Relaxed structures from a DFT study of atomic Cl adsorbed on bare Cu(111)

They can include metastable forms and reference structures, such as a clean host or a free molecule. Learned potentials proposed many of the starting structures, and made any amorphous part.

A slab (ClCu64), relaxed in r2SCAN+rVV10 with the first 32 atoms held:
65
Lattice="10.07 0 0 -5.035 8.7209 0 0 0 23" pbc="T T F"
Cu 0 1.454 5
Cu 2.518 1.454 5
Cu 5.035 1.454 5
Cu 7.553 1.454 5
Cu -1.259 3.634 5
Cu 1.259 3.634 5
Cu 3.776 3.634 5
Cu 6.294 3.634 5
Cu -2.518 5.814 5
Cu 0 5.814 5
Cu 2.518 5.814 5
Cu 5.035 5.814 5
Cu -3.776 7.994 5
Cu -1.259 7.994 5
Cu 1.259 7.994 5
Cu 3.776 7.994 5
Cu 1.259 0.727 7.056
Cu 3.776 0.727 7.056
Cu 6.294 0.727 7.056
Cu 8.811 0.727 7.056
Cu 0 2.907 7.056
Cu 2.518 2.907 7.056
Cu 5.035 2.907 7.056
Cu 7.553 2.907 7.056
Cu -1.259 5.087 7.056
Cu 1.259 5.087 7.056
Cu 3.776 5.087 7.056
Cu 6.294 5.087 7.056
Cu -2.518 7.267 7.056
Cu 0 7.267 7.056
Cu 2.518 7.267 7.056
Cu 5.035 7.267 7.056
Cu 2.482 0.017 9.085
Cu 5.002 0.016 9.09
Cu 7.523 0.017 9.095
Cu 10.041 0.017 9.084
Cu 1.225 2.217 9.119
Cu 3.742 2.197 9.091
Cu 6.262 2.199 9.098
Cu 8.782 2.197 9.095
Cu -0.024 4.383 9.113
Cu 2.48 4.382 9.109
Cu 5.003 4.382 9.091
Cu 7.522 4.381 9.09
Cu -1.274 6.55 9.118
Cu 1.228 6.55 9.112
Cu 3.728 6.552 9.119
Cu 6.262 6.564 9.085
Cu -0.048 1.461 11.119
Cu 2.486 1.46 11.118
Cu 4.995 1.476 11.129
Cu 7.51 1.478 11.13
Cu -1.328 3.639 11.103
Cu 3.769 3.638 11.1
Cu 6.255 3.657 11.129
Cu -2.573 5.838 11.121
Cu 5.014 5.838 11.118
Cu -3.817 8.018 11.123
Cu -1.307 8.031 11.121
Cu 3.746 8.033 11.119
Cu 1.22 8.052 11.102
Cu 1.218 3.604 11.17
Cu -0.082 5.862 11.176
Cu 2.523 5.865 11.17
Cl 1.246 5.097 12.992

A slab (ClCu64), relaxed in rev-vdW-DF2 with the first 32 atoms held:
65
Lattice="10.204 0 0 -5.102 8.8369 0 0 0 23.3059" pbc="T T F"
Cu 0 1.473 5.066
Cu 2.551 1.473 5.066
Cu 5.102 1.473 5.066
Cu 7.653 1.473 5.066
Cu -1.276 3.682 5.066
Cu 1.276 3.682 5.066
Cu 3.826 3.682 5.066
Cu 6.378 3.682 5.066
Cu -2.551 5.891 5.066
Cu 0 5.891 5.066
Cu 2.551 5.891 5.066
Cu 5.102 5.891 5.066
Cu -3.826 8.1 5.066
Cu -1.276 8.1 5.066
Cu 1.276 8.1 5.066
Cu 3.826 8.1 5.066
Cu 1.276 0.737 7.15
Cu 3.826 0.737 7.15
Cu 6.378 0.737 7.15
Cu 8.928 0.737 7.15
Cu 0 2.946 7.15
Cu 2.551 2.946 7.15
Cu 5.102 2.946 7.15
Cu 7.653 2.946 7.15
Cu -1.276 5.155 7.15
Cu 1.276 5.155 7.15
Cu 3.826 5.155 7.15
Cu 6.378 5.155 7.15
Cu -2.551 7.364 7.15
Cu 0 7.364 7.15
Cu 2.552 7.364 7.15
Cu 5.102 7.364 7.15
Cu 2.522 0.017 9.213
Cu 5.073 0.016 9.203
Cu 7.616 0.016 9.204
Cu 10.17 0.016 9.209
Cu 1.242 2.228 9.217
Cu 3.797 2.226 9.213
Cu 6.343 2.247 9.239
Cu 8.894 2.225 9.21
Cu -0.031 4.44 9.21
Cu 2.521 4.439 9.209
Cu 5.078 4.441 9.232
Cu 7.614 4.441 9.23
Cu -1.325 6.639 9.238
Cu 3.81 6.636 9.237
Cu 6.346 6.637 9.231
Cu 1.243 6.651 9.204
Cu -1.282 3.686 11.245
Cu 3.755 3.686 11.248
Cu -3.866 8.159 11.248
Cu -0.04 1.495 11.278
Cu 2.508 1.497 11.279
Cu 5.053 1.479 11.267
Cu 7.622 1.48 11.266
Cu 6.335 3.649 11.319
Cu 1.236 3.705 11.278
Cu -2.546 5.944 11.316
Cu -0.023 5.915 11.266
Cu 2.492 5.916 11.268
Cu 5.015 5.941 11.318
Cu -1.306 8.139 11.267
Cu 1.234 8.124 11.271
Cu 3.776 8.139 11.268
Cl 6.347 5.172 13.15

A slab (ClCu64), relaxed in vdW-DF2 with the first 32 atoms held:
65
Lattice="10.6168 0 0 -5.3084 9.1944 0 0 0 24.2489" pbc="T T F"
Cu 0 1.533 5.271
Cu 2.655 1.533 5.271
Cu 5.308 1.533 5.271
Cu 7.963 1.533 5.271
Cu -1.327 3.831 5.271
Cu 1.327 3.831 5.271
Cu 3.981 3.831 5.271
Cu 6.636 3.831 5.271
Cu -2.655 6.13 5.271
Cu 0 6.13 5.271
Cu 2.655 6.13 5.271
Cu 5.308 6.13 5.271
Cu -3.981 8.428 5.271
Cu -1.327 8.428 5.271
Cu 1.327 8.428 5.271
Cu 3.981 8.428 5.271
Cu 1.327 0.766 7.439
Cu 3.981 0.766 7.439
Cu 6.636 0.766 7.439
Cu 9.289 0.766 7.439
Cu 0 3.065 7.439
Cu 2.655 3.065 7.439
Cu 5.308 3.065 7.439
Cu 7.963 3.065 7.439
Cu -1.327 5.363 7.439
Cu 1.327 5.363 7.439
Cu 3.981 5.363 7.439
Cu 6.636 5.363 7.439
Cu -2.655 7.662 7.439
Cu 0 7.662 7.439
Cu 2.655 7.662 7.439
Cu 5.308 7.662 7.439
Cu 2.637 0.013 9.58
Cu 5.291 0.01 9.568
Cu 7.935 0.009 9.568
Cu 10.591 0.011 9.575
Cu 1.303 2.312 9.585
Cu 3.961 2.307 9.58
Cu 6.612 2.338 9.613
Cu 9.264 2.306 9.574
Cu -0.019 4.615 9.574
Cu 2.632 4.613 9.575
Cu 5.298 4.616 9.617
Cu 7.929 4.617 9.617
Cu -1.373 6.897 9.612
Cu 1.305 6.915 9.568
Cu 3.979 6.896 9.608
Cu 6.614 6.895 9.616
Cu -0.024 1.546 11.744
Cu 2.624 1.55 11.742
Cu 5.271 1.521 11.726
Cu 7.953 1.523 11.728
Cu -1.3 3.815 11.692
Cu 1.303 3.845 11.744
Cu 3.91 3.817 11.696
Cu 0.003 6.142 11.728
Cu 2.602 6.146 11.731
Cu 1.302 8.442 11.733
Cu -4.005 8.496 11.696
Cu -1.336 8.466 11.726
Cu 3.941 8.465 11.731
Cu 6.605 3.744 11.787
Cu -2.595 6.2 11.783
Cu 5.198 6.193 11.782
Cl 6.629 5.366 13.661

A slab (ClCu64), relaxed in RPBE with the first 32 atoms held:
65
Lattice="10.3882 0 0 -5.1941 8.9965 0 0 0 23.7268" pbc="T T F"
Cu 0 1.5 5.158
Cu 2.598 1.5 5.158
Cu 5.194 1.5 5.158
Cu 7.792 1.5 5.158
Cu -1.299 3.749 5.158
Cu 1.299 3.749 5.158
Cu 3.895 3.749 5.158
Cu 6.493 3.749 5.158
Cu -2.598 5.998 5.158
Cu 0 5.998 5.158
Cu 2.598 5.998 5.158
Cu 5.194 5.998 5.158
Cu -3.895 8.247 5.158
Cu -1.299 8.247 5.158
Cu 1.299 8.247 5.158
Cu 3.895 8.247 5.158
Cu 1.299 0.75 7.279
Cu 3.895 0.75 7.279
Cu 6.493 0.75 7.279
Cu 9.089 0.75 7.279
Cu 0 2.999 7.279
Cu 2.598 2.999 7.279
Cu 5.194 2.999 7.279
Cu 7.792 2.999 7.279
Cu -1.299 5.248 7.279
Cu 1.299 5.248 7.279
Cu 3.895 5.248 7.279
Cu 6.493 5.248 7.279
Cu -2.598 7.497 7.279
Cu 0 7.497 7.279
Cu 2.598 7.497 7.279
Cu 5.194 7.497 7.279
Cu 2.568 0.018 9.377
Cu 5.165 0.017 9.367
Cu 7.754 0.017 9.368
Cu 10.354 0.016 9.373
Cu 1.265 2.268 9.381
Cu 3.865 2.266 9.377
Cu 6.458 2.29 9.406
Cu 9.054 2.265 9.374
Cu -0.031 4.52 9.374
Cu 2.566 4.52 9.373
Cu 5.17 4.521 9.4
Cu 7.751 4.521 9.398
Cu -1.352 6.757 9.405
Cu 1.265 6.771 9.368
Cu 3.881 6.755 9.404
Cu 6.46 6.756 9.399
Cu -1.303 3.751 11.442
Cu 3.821 3.751 11.444
Cu -3.935 8.31 11.444
Cu -0.04 1.522 11.475
Cu 2.554 1.524 11.477
Cu 5.145 1.506 11.464
Cu 7.759 1.507 11.464
Cu 6.449 3.719 11.526
Cu 1.259 3.772 11.475
Cu -2.594 6.05 11.523
Cu -0.024 6.021 11.464
Cu 2.537 6.023 11.466
Cu 5.108 6.047 11.524
Cu -1.329 8.286 11.464
Cu 1.256 8.271 11.469
Cu 3.844 8.285 11.466
Cl 6.462 5.264 13.402
